Relaxed point defects in TiO2 (Pbca)

Each is one defect in a periodic cell, named by the atoms that it adds and removes. Nearby atoms may have rearranged, and its site needn't be the most stable one. Unless it was free, the lattice is the bulk crystal's, which may come from another functional.

One interstitial Cu atom (CuO64Ti32, charge +3), loosely relaxed in r2SCAN:
97
Lattice="0 9.1885 -5.4542 0 -9.1885 -5.4542 -10.2708 0 -5.4542" pbc="T T T"
O -8.634 0.079 -14.463
Ti -9.594 3.369 -13.15
Ti -8.418 -1.181 -13.094
O -7.903 2.457 -13.068
O -10.067 -2.121 -13.04
O -6.745 -0.107 -12.826
O -4.18 -0.15 -11.77
O -8.639 -4.709 -11.722
O -9.308 -0.099 -11.725
O -8.665 4.496 -11.742
O -7.516 -2.144 -11.538
Ti -5.866 -1.235 -11.458
O -5.277 2.414 -11.52
Ti -7.135 3.432 -11.533
Ti -9.537 -8.046 -10.39
Ti -8.405 -3.414 -10.374
Ti -4.341 0.962 -10.364
Ti -9.55 1.21 -10.37
Ti -8.406 5.795 -10.367
O -7.871 -7.094 -10.322
Ti -3.238 -3.353 -10.347
O -10.064 -2.477 -10.315
O -4.938 -2.486 -10.302
O -7.87 2.113 -10.342
O -2.716 2.07 -10.308
O -10.059 6.705 -10.317
Cu -4.692 3.545 -10.243
O -6.741 -4.512 -10.1
O -6.033 0.065 -10.085
O -0.923 0.072 -10.092
O -6.712 4.67 -10.133
O -9.319 -4.513 -9.012
O -4.145 -4.491 -8.987
O -8.598 0.115 -9.002
O -3.5 0.054 -8.976
O -5.253 2.294 -8.951
O -9.31 4.689 -8.995
O -4.135 4.68 -8.956
O -5.307 -7.085 -8.801
O -7.505 -2.481 -8.8
O -2.364 -2.467 -8.801
O -0.181 2.107 -8.809
O -7.52 6.706 -8.805
Ti -6.991 -8.044 -8.746
Ti -5.84 -3.42 -8.714
Ti -0.682 -3.422 -8.697
Ti -7.019 1.163 -8.725
Ti -1.834 1.183 -8.69
Ti -5.881 5.818 -8.662
Ti -4.421 -5.816 -7.76
Ti -9.535 3.406 -7.659
Ti -3.238 8 -7.654
O -2.72 -6.68 -7.56
O -4.932 -2.152 -7.559
O -10.065 -2.124 -7.597
Ti -8.397 -1.211 -7.645
Ti -3.254 -1.231 -7.62
O -7.869 2.474 -7.607
O -2.747 2.45 -7.551
O -4.936 7.037 -7.572
O -6.064 -4.741 -7.4
O -0.955 -4.692 -7.36
O -6.71 -0.085 -7.389
O -1.615 -0.108 -7.357
Ti -4.391 3.394 -7.421
O -6.062 4.493 -7.354
O -0.941 4.48 -7.385
O -9.309 -0.103 -6.29
O -4.161 -0.13 -6.258
O -3.482 4.51 -6.246
O -0.162 -6.727 -6.063
O -3.685 -4.773 -6.084
O -2.346 -2.163 -6.103
O -7.509 -2.127 -6.08
O -5.317 2.419 -6.084
O -0.162 2.464 -6.072
O -2.365 7.058 -6.077
Ti -1.783 -5.821 -5.973
Ti -5.831 -1.212 -5.993
Ti -0.651 -1.151 -5.982
Ti -7.019 3.414 -5.98
Ti -0.689 7.999 -5.987
Ti -1.808 3.411 -5.946
Ti -3.184 -3.26 -4.887
Ti -4.383 1.12 -4.911
O -4.927 -2.478 -4.817
O -2.739 2.127 -4.832
O -1.62 -4.482 -4.666
O -6.056 0.074 -4.643
O -0.923 0.094 -4.635
O -1.592 4.697 -4.637
O -3.486 0.085 -3.546
Ti -0.66 -3.44 -3.266
O -2.358 -2.467 -3.347
Ti -1.835 1.203 -3.251
O -0.161 2.12 -3.343
O -1.62 -0.094 -1.912

One interstitial Cu atom (CuO64Ti32, charge +2, atomic moments summing to 0.9 μB), relaxed in r2SCAN:
97
Lattice="0 9.1885 -5.4542 0 -9.1885 -5.4542 -10.2708 0 -5.4542" pbc="T T T"
O -8.656 0.058 -14.445
Ti -8.41 -1.217 -13.087
O -10.088 -2.144 -13.02
O -7.904 2.455 -13.013
Ti -9.548 3.399 -12.922
O -6.772 -0.103 -12.82
O -9.323 -0.121 -11.72
O -4.194 -0.1 -11.727
O -8.647 4.494 -11.686
O -8.76 -4.745 -11.606
O -7.509 -2.141 -11.542
O -5.32 2.463 -11.519
Ti -5.815 -1.159 -11.441
Ti -6.973 3.402 -11.405
Ti -9.527 -8.174 -10.374
Ti -3.289 -3.414 -10.374
Ti -8.346 -3.301 -10.36
Ti -9.55 1.133 -10.371
Ti -4.43 1.189 -10.365
O -7.89 -7.103 -10.308
O -10.086 -2.487 -10.286
O -4.954 -2.475 -10.312
O -7.894 2.115 -10.294
O -2.752 2.106 -10.326
Ti -8.396 5.818 -10.349
O -10.093 6.698 -10.306
Cu -9.937 -5.579 -10.237
O -6.769 -4.487 -10.107
O -6.08 0.091 -10.092
O -0.932 0.059 -10.086
O -6.748 4.689 -10.089
O -4.207 -4.508 -9.006
O -8.649 0.086 -8.997
O -3.494 0.104 -9.001
O -9.313 4.688 -8.99
O -4.19 4.682 -8.995
O -9.286 -4.454 -8.904
O -0.173 2.211 -8.879
O -5.342 -7.08 -8.807
O -7.505 -2.454 -8.805
O -2.389 -2.483 -8.795
O -5.32 2.115 -8.793
O -7.517 6.712 -8.793
Ti -7.002 -8.01 -8.708
Ti -5.823 -3.418 -8.709
Ti -0.721 -3.422 -8.712
Ti -6.994 1.192 -8.706
Ti -1.868 1.181 -8.714
Ti -5.831 5.767 -8.705
Ti -4.484 -5.808 -7.688
Ti -8.39 -1.189 -7.652
Ti -3.273 -1.193 -7.654
Ti -9.573 3.368 -7.735
Ti -4.427 3.402 -7.655
Ti -3.298 8.004 -7.655
O -2.795 -6.733 -7.614
O -10.096 -2.134 -7.567
O -4.95 -2.125 -7.586
O -7.88 2.488 -7.572
O -2.759 2.467 -7.593
O -4.955 7.066 -7.584
O -6.102 -4.705 -7.379
O -0.947 -4.729 -7.389
O -6.771 -0.1 -7.365
O -1.61 -0.093 -7.378
O -6.102 4.495 -7.363
O -0.964 4.493 -7.354
O -3.543 -4.702 -6.288
O -9.33 -0.145 -6.296
O -4.197 -0.104 -6.282
O -3.527 4.482 -6.262
O -0.209 -6.798 -6.103
Ti -1.994 -5.802 -6.086
O -7.518 -2.136 -6.072
O -2.389 -2.133 -6.073
O -0.198 2.441 -6.069
O -5.33 2.464 -6.063
O -2.401 7.047 -6.078
Ti -5.838 -1.198 -5.978
Ti -0.713 -1.219 -5.991
Ti -6.973 3.394 -5.978
Ti -1.896 3.411 -5.982
Ti -0.748 7.962 -5.993
Ti -3.273 -3.414 -4.923
O -4.939 -2.49 -4.86
Ti -4.435 1.163 -4.941
O -2.761 2.096 -4.866
O -1.603 -4.528 -4.674
O -6.084 0.074 -4.639
O -0.946 0.07 -4.642
O -1.632 4.678 -4.641
O -3.524 0.081 -3.555
O -0.197 2.107 -3.357
O -2.399 -2.483 -3.347
Ti -1.873 1.142 -3.292
Ti -0.741 -3.37 -3.2
O -1.635 -0.108 -1.919

One interstitial Cu atom (CuO128Ti64, charge +1), relaxed in r2SCAN:
193
Lattice="10.2708 -9.1885 0 10.2708 9.1885 0 0 -9.1885 10.9085" pbc="T T T"
Ti 10.99 -7.995 0.516
Ti 7.001 -3.408 0.519
Ti 12.129 -3.409 0.517
Ti 5.843 1.187 0.524
Ti 10.976 1.174 0.534
Ti 16.112 1.187 0.525
Ti 6.988 5.781 0.526
O 7.52 -7.075 0.594
O 12.66 -7.065 0.605
O 5.323 -2.468 0.608
O 10.45 -2.476 0.611
O 15.584 -2.471 0.604
O 7.52 2.121 0.606
O 12.653 2.117 0.607
Ti 12.14 5.8 0.553
O 10.455 6.718 0.605
O 8.643 -4.503 0.816
O 13.779 -4.497 0.812
O 4.194 0.095 0.819
O 9.325 0.093 0.816
O 14.462 0.092 0.815
O 19.602 0.096 0.82
O 8.639 4.69 0.811
O 13.79 4.695 0.822
O 11.897 -9.089 1.911
O 6.071 -4.499 1.902
O 11.217 -4.506 1.899
O 16.345 -4.499 1.91
O 6.763 0.094 1.911
O 11.89 0.089 1.905
O 17.028 0.091 1.903
O 11.213 4.693 1.916
O 10.082 -7.066 2.104
O 2.755 -2.47 2.119
O 7.885 -2.478 2.125
O 13.017 -2.476 2.121
O 18.154 -2.475 2.115
O 4.957 2.121 2.121
O 10.089 2.116 2.124
O 15.208 2.119 2.106
Ti 8.404 -8.025 2.179
Ti 13.553 -8.005 2.2
Ti 4.44 -3.398 2.2
Ti 9.555 -3.406 2.201
Ti 14.696 -3.409 2.197
Ti 8.411 1.184 2.205
Ti 13.535 1.18 2.2
Ti 9.561 5.771 2.199
Ti 5.788 -5.78 3.227
Ti 10.988 -5.799 3.197
Ti 1.861 -1.188 3.246
Ti 12.125 -1.186 3.242
Ti 17.267 -1.194 3.243
O 10.45 -11.314 3.323
O 7.481 -6.721 3.3
O 12.665 -6.706 3.333
Ti 16.116 -5.78 3.251
O 5.318 -2.118 3.335
O 10.453 -2.13 3.339
O 15.589 -2.118 3.327
Ti 6.997 -1.179 3.254
O 7.52 2.473 3.332
O 12.653 2.469 3.332
Ti 10.977 3.406 3.253
O 8.642 -9.286 3.534
O 4.177 -4.688 3.534
O 9.339 -4.707 3.535
O 14.463 -4.683 3.545
O 3.508 -0.095 3.544
O 8.649 -0.098 3.547
O 13.776 -0.097 3.538
O 9.326 4.496 3.541
O 6.082 -9.278 4.631
O 11.219 -9.317 4.634
O 1.623 -4.692 4.639
O 6.728 -4.686 4.616
O 17.031 -4.691 4.638
O 6.077 -0.094 4.638
O 11.213 -0.103 4.639
O 11.886 -4.688 4.665
O 10.062 -6.799 4.802
O 4.943 -6.718 4.842
Ti 8.297 -5.802 4.838
O 2.752 -2.125 4.845
O 7.885 -2.124 4.848
O 13.033 -2.109 4.837
O 18.148 -2.128 4.838
O 10.088 2.47 4.848
Ti 9.551 -10.401 4.916
O 15.227 -6.711 4.851
Ti 3.266 -5.781 4.931
Ti 13.559 -5.773 4.929
Ti 18.681 -5.781 4.928
Ti 4.423 -1.183 4.928
Ti 9.564 -1.191 4.932
Ti 14.727 -1.17 4.921
Ti 10.998 -8.091 5.995
Ti 5.837 -8.002 5.982
Ti 16.118 -8.002 5.978
Ti 1.86 -3.411 5.977
Ti 6.99 -3.404 5.976
Ti 17.265 -3.414 5.98
Ti 12.198 -3.322 5.997
Ti 10.975 1.185 5.976
O 10.449 -11.672 6.052
O 2.382 -7.069 6.061
O 7.52 -7.069 6.051
O 12.654 -7.074 6.06
O 17.796 -7.071 6.058
Cu 10.447 -5.41 6.103
O 5.32 -2.472 6.058
O 10.458 -2.485 6.079
O 15.594 -2.468 6.057
O 9.327 -9.119 6.267
O 14.465 -9.093 6.272
O 3.51 -4.5 6.267
O 8.631 -4.499 6.252
O 13.783 -4.483 6.275
O 18.913 -4.502 6.27
O 9.331 0.087 6.274
O 14.465 0.098 6.265
O 11.212 -13.688 7.362
O 6.758 -9.093 7.36
O 11.905 -9.116 7.364
O 17.03 -9.089 7.366
O 6.079 -4.498 7.359
O 16.347 -4.498 7.367
O 11.898 0.1 7.368
O 11.298 -4.42 7.495
O 7.885 -11.662 7.572
O 13.019 -11.667 7.577
O 4.952 -7.064 7.568
O 10.089 -7.087 7.594
O 15.224 -7.067 7.577
O 7.875 -2.461 7.578
O 13.053 -2.431 7.569
O 10.091 2.118 7.573
Ti 9.561 -12.599 7.653
Ti 3.273 -7.994 7.652
Ti 8.413 -8.007 7.653
Ti 13.554 -7.999 7.657
Ti 18.684 -8.001 7.654
Ti 4.428 -3.406 7.653
Ti 14.718 -3.406 7.669
Ti 9.541 -3.346 7.711
Ti 10.979 -14.967 8.7
Ti 7.001 -10.368 8.702
Ti 12.134 -10.391 8.722
Ti 5.841 -5.78 8.7
Ti 16.118 -5.781 8.709
Ti 6.982 -1.165 8.718
Ti 12.148 -1.156 8.723
O 5.323 -11.306 8.793
O 10.453 -11.312 8.788
O 15.585 -11.305 8.786
O 2.388 -6.712 8.785
O 7.515 -6.718 8.781
O 12.655 -6.715 8.8
O 17.793 -6.711 8.782
Ti 10.994 -5.774 8.819
O 10.449 -2.1 8.801
O 9.33 -13.878 8.996
O 3.513 -9.272 9.002
O 8.646 -9.286 8.998
O 13.777 -9.282 8.999
O 4.196 -4.687 8.993
O 9.312 -4.687 8.992
O 14.463 -4.688 9.003
O 8.641 -0.088 9.004
O 6.763 -13.876 10.09
O 11.9 -13.875 10.086
O 0.943 -9.277 10.093
O 6.08 -9.281 10.092
O 11.21 -9.283 10.092
O 16.344 -9.279 10.091
O 6.753 -4.687 10.09
O 11.898 -4.693 10.136
O 10.092 -15.902 10.299
O 7.885 -11.309 10.301
O 13.019 -11.309 10.303
O 4.955 -6.714 10.299
O 10.08 -6.708 10.319
O 15.229 -6.715 10.302
O 7.883 -2.118 10.303
O 13.025 -2.117 10.304
Ti 8.413 -14.967 10.377
Ti 13.552 -14.964 10.377
Ti 4.437 -10.372 10.386
Ti 9.561 -10.376 10.383
Ti 14.696 -10.372 10.382
Ti 8.384 -5.776 10.38
Ti 13.565 -5.777 10.403
Ti 9.554 -1.18 10.392
